Relaxed structures: R32 Ni3Se2(10-11) on Ia-3 Gd2O3(110)

9 cells of Ni3Se2(10-11) on 2 of Gd2O3(110), with [11-2-3] along [1-1-1]; the film is strained by +3.8% and −1.0% in the plane and −1.1% along its normal. The learned potential PET-MAD placed the film on the substrate, for up to three pairs of terminations. DFT then relaxed up to 6 Å on each side of the interface, with the rest of the substrate held and the rest of the film rigid, and the same atoms of each slab alone.

The strained slab of R32 Ni3Se2(10-11) alone (81 Ni and 54 Se atoms), relaxed in r2SCAN+rVV10:
135
Lattice="9.281 0 0 3.0936 17.5004 0 0 0 24" pbc="T T F"
Se 1.995 0.329 6.744
Se 7.495 2.273 6.744
Se 3.713 4.218 6.744
Se 9.213 6.162 6.744
Se 5.432 8.106 6.744
Se 10.932 10.051 6.744
Se 7.151 11.995 6.744
Se 3.37 13.94 6.744
Se 8.87 15.884 6.744
Ni 3.706 1.895 6.995
Ni 9.206 3.839 6.995
Ni 5.425 5.784 6.995
Ni 1.644 7.728 6.995
Ni 7.144 9.673 6.995
Ni 3.362 11.617 6.995
Ni 8.862 13.562 6.995
Ni 5.081 15.506 6.995
Ni 10.581 17.451 6.995
Ni 9.377 1.322 7.833
Ni 5.596 3.267 7.833
Ni 1.815 5.211 7.833
Ni 7.315 7.156 7.833
Ni 3.533 9.1 7.833
Ni 9.033 11.045 7.833
Ni 5.252 12.989 7.833
Ni 10.752 14.934 7.833
Ni 6.971 16.878 7.833
Ni 2.375 1.225 8.921
Se 4.801 1.26 8.923
Se 1.02 3.204 8.923
Ni 7.875 3.17 8.921
Ni 4.094 5.114 8.921
Se 6.52 5.149 8.923
Se 2.739 7.093 8.923
Ni 9.594 7.059 8.921
Ni 5.813 9.003 8.921
Se 8.239 9.038 8.924
Ni 2.032 10.948 8.921
Se 4.457 10.982 8.923
Ni 7.532 12.892 8.921
Se 9.957 12.927 8.923
Ni 3.75 14.837 8.921
Se 6.176 14.871 8.923
Ni 9.25 16.781 8.921
Se 11.676 16.816 8.923
Se 1.911 0.212 10.962
Ni 3.764 1.712 10.972
Se 7.411 2.156 10.961
Ni 9.264 3.656 10.972
Se 3.63 4.101 10.961
Ni 5.483 5.601 10.972
Se 9.129 6.045 10.962
Ni 1.701 7.545 10.972
Se 5.348 7.99 10.962
Ni 7.201 9.49 10.972
Se 10.848 9.934 10.962
Ni 3.42 11.434 10.972
Se 7.067 11.879 10.961
Ni 8.92 13.379 10.972
Se 3.286 13.823 10.962
Ni 5.139 15.323 10.972
Se 8.786 15.768 10.961
Ni 10.639 17.267 10.972
Ni 9.33 1.258 12.005
Ni 5.549 3.203 12.005
Ni 1.768 5.147 12.005
Ni 7.268 7.092 12.005
Ni 3.487 9.036 12.005
Ni 8.987 10.981 12.005
Ni 5.205 12.925 12.005
Ni 10.705 14.87 12.005
Ni 6.924 16.814 12.005
Ni 2.388 1.223 13.038
Se 4.78 1.222 13.044
Se 0.999 3.166 13.044
Ni 7.888 3.167 13.038
Ni 4.107 5.112 13.038
Se 6.499 5.111 13.044
Se 2.718 7.055 13.044
Ni 9.607 7.056 13.038
Ni 5.826 9.001 13.038
Se 8.218 8.999 13.044
Ni 2.044 10.945 13.038
Se 4.436 10.944 13.044
Ni 7.544 12.89 13.038
Se 9.936 12.889 13.044
Ni 3.763 14.834 13.038
Se 6.155 14.833 13.044
Ni 9.263 16.779 13.038
Se 11.655 16.777 13.044
Se 1.878 0.22 15.081
Ni 3.807 1.702 15.077
Se 7.378 2.164 15.081
Ni 9.307 3.646 15.077
Se 3.597 4.109 15.081
Ni 5.526 5.591 15.077
Se 9.097 6.053 15.081
Ni 1.745 7.535 15.077
Se 5.315 7.998 15.081
Ni 7.245 9.48 15.077
Se 10.815 9.942 15.081
Ni 3.464 11.424 15.077
Se 7.034 11.887 15.081
Ni 8.963 13.369 15.077
Se 3.253 13.831 15.081
Ni 5.182 15.313 15.077
Se 8.753 15.776 15.081
Ni 10.682 17.258 15.077
Ni 9.279 1.278 16.171
Ni 5.498 3.223 16.171
Ni 1.717 5.167 16.171
Ni 7.217 7.111 16.171
Ni 3.436 9.056 16.171
Ni 8.935 11 16.171
Ni 5.154 12.945 16.171
Ni 10.654 14.889 16.171
Ni 6.873 16.834 16.171
Ni 2.341 1.405 17.004
Ni 7.841 3.349 17.004
Ni 4.06 5.294 17.004
Ni 9.56 7.238 17.004
Ni 5.779 9.183 17.004
Ni 1.997 11.127 17.004
Ni 7.497 13.072 17.004
Ni 3.716 15.016 17.004
Ni 9.216 16.96 17.004
Se 4.654 1.243 17.274
Se 0.873 3.188 17.274
Se 6.373 5.132 17.274
Se 2.592 7.077 17.274
Se 8.091 9.021 17.274
Se 4.31 10.966 17.274
Se 9.81 12.91 17.274
Se 6.029 14.855 17.274
Se 11.529 16.799 17.274

The interface (80 Gd, 81 Ni, 120 O and 54 Se atoms), relaxed in r2SCAN+rVV10:
335
Lattice="9.281 0 0 3.0936 17.5004 0 0 0 43.2" pbc="T T F"
O 3.855 2.333 6.737
O 0.875 4.303 6.671
O 10.042 11.083 6.737
O 7.063 13.053 6.671
Gd 4.344 0.209 6.87
O 6.716 5.975 6.902
Gd 10.531 8.959 6.87
O 3.622 14.725 6.902
Gd 1.564 2.264 7.045
O 2.48 7.079 6.951
Gd 7.751 11.014 7.045
O 8.668 15.829 6.951
Gd 4.66 6.597 7.06
Gd 10.847 15.347 7.06
O 8.636 2.017 7.243
Gd 8.044 4.229 7.207
O 5.543 10.767 7.243
Gd 4.95 12.979 7.207
O 2.286 0.023 7.272
O 8.473 8.773 7.272
Gd 1.751 5.41 8.365
Gd 7.938 14.16 8.365
O 4.087 5.288 8.642
O 5.312 7.934 8.578
O 10.274 14.038 8.642
O 11.499 16.684 8.578
O 5.322 0.85 8.653
Gd 4.469 3.035 8.746
Gd 7.532 7.345 8.655
O 2.228 9.601 8.653
Gd 10.656 11.785 8.746
Gd 4.438 16.096 8.655
O 2.132 3.162 8.945
O 6.683 3.417 8.876
O 8.815 5.474 8.89
O 8.32 11.912 8.945
O 3.59 12.168 8.876
O 5.721 14.224 8.89
Gd 7.563 1.28 8.977
Gd 4.469 10.03 8.977
O 8.542 8.64 10.289
O 5.448 17.39 10.289
O 2.097 6.539 10.369
Gd 4.433 6.729 10.415
O 8.285 15.289 10.369
Gd 10.62 15.48 10.415
O 8.81 2.337 10.547
O 5.716 11.087 10.547
Gd 4.632 0 10.64
Gd 7.743 4.38 10.628
Gd 10.819 8.751 10.64
Gd 4.649 13.13 10.628
O 6.663 6.421 10.688
O 3.569 15.171 10.688
O 6.93 0.077 10.946
Gd 1.75 2.035 10.854
O 4.095 2.215 10.863
O 3.837 8.827 10.946
Gd 7.938 10.786 10.854
O 10.282 10.966 10.863
Gd 7.928 7.519 12.228
Gd 4.835 16.269 12.228
O 6.676 3.268 12.3
O 4.104 5.64 12.313
O 3.582 12.018 12.3
O 10.291 14.39 12.313
O 8.792 5.319 12.394
O 5.699 14.069 12.394
Gd 7.928 1.368 12.466
O 2.083 3.5 12.538
Gd 1.741 5.743 12.466
Gd 4.835 10.118 12.466
O 8.271 12.25 12.538
Gd 7.928 14.493 12.466
O 0.856 0.821 12.632
O 10.137 7.937 12.619
O 7.043 9.571 12.632
O 7.043 16.687 12.619
Gd 4.447 3.418 12.704
Gd 10.634 12.169 12.704
O 3.95 8.743 14.041
O 10.137 17.493 14.041
Gd 7.54 4.512 14.123
O 6.926 6.802 14.135
Gd 4.447 13.262 14.123
O 3.833 15.552 14.135
O 3.833 1.873 14.266
O 10.02 10.623 14.266
Gd 1.547 2.188 14.36
Gd 4.641 6.563 14.36
Gd 7.734 10.938 14.36
Gd 10.828 15.313 14.36
O 8.542 2.502 14.455
O 5.448 11.252 14.455
O 2.355 6.324 14.585
Gd 1.741 8.613 14.598
O 8.542 15.074 14.585
Gd 7.928 17.363 14.598
O 5.331 4.383 14.68
O 11.519 13.133 14.68
Gd 7.928 0.957 16.017
Gd 4.835 9.707 16.017
O 2.238 3.554 16.089
O 8.425 5.189 16.102
O 8.425 12.304 16.089
O 5.331 13.939 16.102
O 1.01 0.875 16.183
O 7.197 9.626 16.183
Gd 4.447 3.007 16.255
Gd 7.54 7.382 16.255
O 9.77 7.807 16.326
Gd 10.634 11.757 16.255
Gd 4.447 16.132 16.255
O 6.676 16.557 16.326
O 5.699 1.107 16.421
O 5.177 7.485 16.408
O 2.605 9.857 16.421
O 11.364 16.235 16.408
Gd 1.353 5.606 16.492
Gd 7.54 14.356 16.492
O 5.448 4.3 17.83
O 2.355 13.05 17.83
O 8.271 2.14 17.924
Gd 1.353 2.325 17.912
O 5.177 10.891 17.924
Gd 7.54 11.075 17.912
Gd 4.641 0 18.149
Gd 7.734 4.375 18.149
O 2.605 6.7 18.055
Gd 1.547 8.75 18.149
Gd 4.641 13.125 18.149
O 8.792 15.45 18.055
O 3.582 2.05 18.244
O 9.77 10.8 18.244
Gd 4.835 6.426 18.387
O 7.197 6.61 18.374
Gd 11.022 15.176 18.387
O 4.104 15.36 18.374
O 10.02 4.45 18.469
O 6.926 13.201 18.469
Gd 4.852 3.163 19.786
Gd 11.009 11.888 19.837
O 6.635 16.373 19.82
O 5.712 0.955 19.932
O 1.01 1.25 19.873
O 9.781 7.663 19.94
O 7.205 9.995 19.895
Gd 7.929 1.38 20.023
O 2.586 9.672 20.026
Gd 4.817 10.081 20.003
Gd 7.926 14.486 20.01
Gd 1.773 5.755 20.065
O 5.206 7.864 20.11
O 3.951 12.27 20.131
O 11.351 16.638 20.066
O 7.066 3.631 20.221
O 3.977 5.233 20.229
O 10.12 13.934 20.164
Gd 4.405 16.551 20.24
Gd 7.535 7.788 20.278
Gd 4.414 0.109 21.624
O 3.773 2.362 21.566
O 7.081 13.076 21.63
O 0.916 4.413 21.69
O 9.96 11.116 21.748
Gd 10.62 8.866 21.783
O 3.813 14.971 21.802
Gd 10.737 15.319 21.941
Gd 1.539 2.178 21.965
O 6.949 6.34 21.964
Gd 4.634 6.594 22.037
Gd 7.69 10.9 21.962
O 8.451 15.599 21.977
O 8.562 2.03 22.087
O 2.391 6.924 22.06
O 5.433 10.588 22.138
Gd 4.78 12.938 22.093
Gd 7.944 4.285 22.227
O 8.416 8.743 22.332
O 5.307 17.446 22.306
O 3.352 11.959 23.339
O 5.424 0.817 23.421
O 10.091 13.854 23.424
O 11.616 16.812 23.355
O 4.087 5.097 23.467
Gd 7.87 14.032 23.505
Gd 4.479 2.948 23.597
Gd 1.866 5.228 23.583
Gd 4.329 16.075 23.65
O 6.688 3.345 23.694
Gd 7.445 1.239 23.808
Gd 7.566 7.414 23.815
Gd 10.521 11.777 23.818
O 2.203 3.064 23.873
O 5.592 14.123 23.911
O 5.347 7.963 23.964
O 2.114 9.566 23.995
Gd 4.298 9.998 23.952
O 8.061 11.788 24.045
O 8.958 5.752 24.122
Ni 5.396 13.434 25.667
Ni 7.566 11.902 25.909
Ni 9.37 5.932 26.039
Ni 5.561 7.965 25.973
Se 7.524 9.471 26.038
Ni 2.033 9.786 25.988
Se 5.753 5.492 26.127
Se 2.01 7.372 26.053
Se 9.532 3.508 26.185
Se 4.088 1.717 26.296
Se 3.791 11.662 26.264
Se 9.366 13.494 26.3
Se 10.995 17.2 26.322
Ni 2.27 0.32 26.41
Ni 3.989 4.043 26.39
Se 5.576 15.598 26.395
Ni 9.221 15.761 26.421
Ni 7.86 1.994 26.506
Ni 9.404 8.4 27.009
Ni 5.636 10.388 26.985
Ni 7.657 4.506 27.2
Ni 3.89 6.467 27.165
Ni 7.371 14.341 27.179
Ni 5.968 0.675 27.326
Ni 2.163 2.667 27.327
Ni 11.13 12.345 27.255
Ni 3.594 16.279 27.324
Se 4.744 8.468 28.14
Ni 7.089 8.481 28.122
Se 10.282 10.334 28.106
Se 6.501 12.313 28.119
Se 8.486 6.519 28.168
Ni 1.543 6.555 28.179
Ni 3.352 10.414 28.188
Ni 8.821 12.349 28.225
Ni 5.069 14.245 28.205
Se 2.936 4.655 28.34
Ni 5.382 4.65 28.305
Se 2.717 14.314 28.298
Ni 3.684 0.743 28.379
Se 1.246 0.789 28.41
Se 6.73 2.697 28.377
Ni 9.185 2.726 28.381
Ni 10.593 16.248 28.404
Se 8.158 16.288 28.388
Ni 4.018 4.151 30.336
Se 5.887 5.65 30.325
Ni 9.505 6.1 30.292
Se 2.083 7.563 30.281
Ni 5.743 8.024 30.276
Se 7.584 9.486 30.257
Ni 1.963 9.945 30.281
Se 3.811 11.422 30.286
Ni 7.462 11.872 30.302
Se 9.298 13.36 30.291
Ni 3.692 13.824 30.333
Se 5.529 15.318 30.302
Ni 2.321 0.22 30.372
Se 4.168 1.768 30.364
Ni 7.807 2.196 30.365
Se 9.671 3.73 30.367
Ni 9.196 15.762 30.374
Se 11.049 17.318 30.369
Ni 6.024 0.692 31.359
Ni 2.243 2.637 31.359
Ni 7.742 4.581 31.359
Ni 3.961 6.526 31.359
Ni 9.461 8.47 31.359
Ni 5.68 10.415 31.359
Ni 11.18 12.359 31.359
Ni 7.399 14.304 31.359
Ni 3.617 16.248 31.359
Se 1.293 0.729 32.398
Ni 3.685 0.728 32.392
Se 6.793 2.674 32.398
Ni 9.185 2.673 32.392
Se 3.011 4.618 32.398
Ni 5.404 4.617 32.392
Ni 1.622 6.562 32.392
Se 8.511 6.563 32.398
Se 4.73 8.507 32.398
Ni 7.122 8.506 32.392
Ni 3.341 10.45 32.392
Se 10.23 10.452 32.398
Se 6.449 12.396 32.398
Ni 8.841 12.395 32.392
Se 2.668 14.341 32.398
Ni 5.06 14.339 32.392
Se 8.168 16.285 32.398
Ni 10.56 16.284 32.392
Ni 2.266 0.249 34.432
Se 4.195 1.731 34.436
Ni 7.766 2.194 34.432
Se 9.695 3.675 34.436
Ni 3.984 4.138 34.432
Se 5.914 5.62 34.436
Ni 9.484 6.083 34.432
Se 2.133 7.564 34.436
Ni 5.703 8.027 34.432
Se 7.632 9.509 34.436
Ni 1.922 9.972 34.432
Se 3.851 11.453 34.436
Ni 7.422 11.916 34.432
Se 9.351 13.398 34.436
Ni 3.641 13.861 34.432
Se 5.57 15.342 34.436
Ni 9.14 15.805 34.432
Se 11.07 17.287 34.436
Ni 6.075 0.673 35.525
Ni 2.294 2.617 35.525
Ni 7.793 4.562 35.525
Ni 4.012 6.506 35.525
Ni 9.512 8.451 35.525
Ni 5.731 10.395 35.525
Ni 11.231 12.34 35.525
Ni 7.45 14.284 35.525
Ni 3.668 16.229 35.525
Ni 3.732 0.546 36.358
Ni 9.232 2.491 36.358
Ni 5.451 4.435 36.358
Ni 1.669 6.38 36.358
Ni 7.169 8.324 36.358
Ni 3.388 10.269 36.358
Ni 8.888 12.213 36.358
Ni 5.107 14.158 36.358
Ni 10.607 16.102 36.358
Se 1.419 0.708 36.629
Se 6.919 2.652 36.629
Se 3.138 4.597 36.629
Se 8.637 6.541 36.629
Se 4.856 8.486 36.629
Se 10.356 10.43 36.629
Se 6.575 12.375 36.629
Se 2.794 14.319 36.629
Se 8.294 16.264 36.629
